Relaxed surfaces of NiCN2 (R-3m)

Miller indices refer to the conventional cell with roughly a = 3.1 Å, c = 13.8 Å. A slab's termination, or an adsorbate's site, needn't be the most stable one. Unless it was free, the lattice is the bulk crystal's, which may come from another functional.

A (01-12) slab (6 C, 12 N and 6 Ni atoms), relaxed in r2SCAN+rVV10:
24
Lattice="3.1134 0 0 0 9.9222 0 0 0 19.8948" pbc="T T F"
N 0 2.341 7.118
N 0 7.302 7.118
C 0 3.514 7.434
C 0 8.475 7.434
Ni 1.557 1.089 7.541
Ni 1.557 6.05 7.541
N 0 4.696 7.805
N 0 9.658 7.804
N 1.557 1.315 9.573
N 1.557 6.277 9.573
Ni 0 0 9.947
C 1.557 2.481 9.947
Ni 0 4.961 9.947
C 1.557 7.442 9.947
N 1.557 3.646 10.322
N 1.557 8.607 10.322
N 0 0.264 12.09
N 0 5.226 12.09
Ni 1.557 3.872 12.354
Ni 1.557 8.833 12.354
C 0 1.447 12.46
C 0 6.409 12.46
N 0 2.62 12.776
N 0 7.582 12.777

A (01-12) slab with CO added as an adsorbate (13 C, 24 N, 12 Ni and 1 O atoms), relaxed in r2SCAN+rVV10 with the first 28 atoms held:
50
Lattice="6.2268 0 0 0 9.9222 0 0 0 19.8948" pbc="T T F"
N 0 2.341 5.868
N 3.113 2.341 5.868
N 0 7.302 5.868
N 3.113 7.302 5.868
C 0 3.514 6.184
C 3.113 3.514 6.184
C 0 8.475 6.184
C 3.113 8.475 6.184
Ni 1.557 1.089 6.291
Ni 4.67 1.089 6.291
Ni 1.557 6.05 6.291
Ni 4.67 6.05 6.291
N 0 4.696 6.555
N 3.113 4.696 6.555
N 0 9.658 6.554
N 3.113 9.658 6.554
N 1.557 1.315 8.323
N 4.67 1.315 8.323
N 1.557 6.277 8.323
N 4.67 6.277 8.323
Ni 0 0 8.697
Ni 3.113 0 8.697
C 1.557 2.481 8.697
C 4.67 2.481 8.697
Ni 0 4.961 8.697
Ni 3.113 4.961 8.697
C 1.557 7.442 8.697
C 4.67 7.442 8.697
N 1.557 3.632 9.113
N 4.67 3.65 9.057
N 1.557 8.606 9.073
N 4.67 8.605 9.077
N 0.006 0.254 10.839
N 3.111 0.257 10.84
N 3.135 5.249 10.805
N 6.204 5.248 10.805
Ni 4.669 3.878 11.072
Ni 1.559 8.837 11.103
Ni 4.672 8.84 11.106
C 3.126 1.443 11.199
C 6.214 1.441 11.199
C 3.129 6.424 11.197
C 6.213 6.423 11.197
Ni 1.555 3.932 11.267
N 3.156 2.614 11.51
N 6.181 2.612 11.509
N 0.002 7.587 11.545
N 3.115 7.589 11.543
C 1.545 4.319 13.148
O 1.529 4.504 14.262

A (01-12) slab (12 C, 24 N and 12 Ni atoms), relaxed in HSE06+D4 with the first 28 atoms held:
48
Lattice="6.2268 0 0 0 9.9222 0 0 0 19.8948" pbc="T T F"
N 0 2.341 5.868
N 3.113 2.341 5.868
N 0 7.302 5.868
N 3.113 7.302 5.868
C 0 3.514 6.184
C 3.113 3.514 6.184
C 0 8.475 6.184
C 3.113 8.475 6.184
Ni 1.557 1.089 6.291
Ni 4.67 1.089 6.291
Ni 1.557 6.05 6.291
Ni 4.67 6.05 6.291
N 0 4.696 6.555
N 3.113 4.696 6.555
N 0 9.658 6.554
N 3.113 9.658 6.554
N 1.557 1.315 8.323
N 4.67 1.315 8.323
N 1.557 6.277 8.323
N 4.67 6.277 8.323
Ni 0 0 8.697
Ni 3.113 0 8.697
C 1.557 2.481 8.697
C 4.67 2.481 8.697
Ni 0 4.961 8.697
Ni 3.113 4.961 8.697
C 1.557 7.442 8.697
C 4.67 7.442 8.697
N 1.557 3.634 9.074
N 4.67 3.634 9.074
N 1.557 8.595 9.074
N 4.67 8.595 9.074
N 0 0.235 10.867
N 3.113 0.235 10.867
N 0 5.197 10.867
N 3.113 5.197 10.867
Ni 1.557 3.847 11.125
Ni 4.67 3.847 11.125
Ni 1.557 8.808 11.126
Ni 4.67 8.808 11.126
C 0 1.412 11.237
C 3.113 1.412 11.237
C 0 6.373 11.237
C 3.113 6.373 11.237
N 0 2.576 11.557
N 3.113 2.576 11.557
N 0 7.537 11.557
N 3.113 7.537 11.557

A (01-12) slab with CO added as an adsorbate (13 C, 24 N, 12 Ni and 1 O atoms), relaxed in HSE06+D4 with the first 28 atoms held:
50
Lattice="6.2268 0 0 0 9.9222 0 0 0 19.8948" pbc="T T F"
N 0 2.341 5.868
N 3.113 2.341 5.868
N 0 7.302 5.868
N 3.113 7.302 5.868
C 0 3.514 6.184
C 3.113 3.514 6.184
C 0 8.475 6.184
C 3.113 8.475 6.184
Ni 1.557 1.089 6.291
Ni 4.67 1.089 6.291
Ni 1.557 6.05 6.291
Ni 4.67 6.05 6.291
N 0 4.696 6.555
N 3.113 4.696 6.555
N 0 9.658 6.554
N 3.113 9.658 6.554
N 1.557 1.315 8.323
N 4.67 1.315 8.323
N 1.557 6.277 8.323
N 4.67 6.277 8.323
Ni 0 0 8.697
Ni 3.113 0 8.697
C 1.557 2.481 8.697
C 4.67 2.481 8.697
Ni 0 4.961 8.697
Ni 3.113 4.961 8.697
C 1.557 7.442 8.697
C 4.67 7.442 8.697
N 1.557 3.624 9.104
N 4.67 3.636 9.065
N 1.557 8.594 9.079
N 4.67 8.594 9.081
N 3.132 5.218 10.84
N 6.208 5.218 10.84
N 0.002 0.231 10.869
N 3.111 0.231 10.869
Ni 4.67 3.853 11.098
Ni 1.557 8.813 11.126
Ni 4.67 8.815 11.128
C 3.125 1.41 11.234
C 6.215 1.41 11.235
Ni 1.557 3.898 11.248
C 3.126 6.388 11.23
C 6.214 6.388 11.23
N 3.146 2.572 11.552
N 6.194 2.572 11.552
N 0.001 7.544 11.579
N 3.112 7.544 11.579
C 1.552 4.284 13.255
O 1.543 4.445 14.363
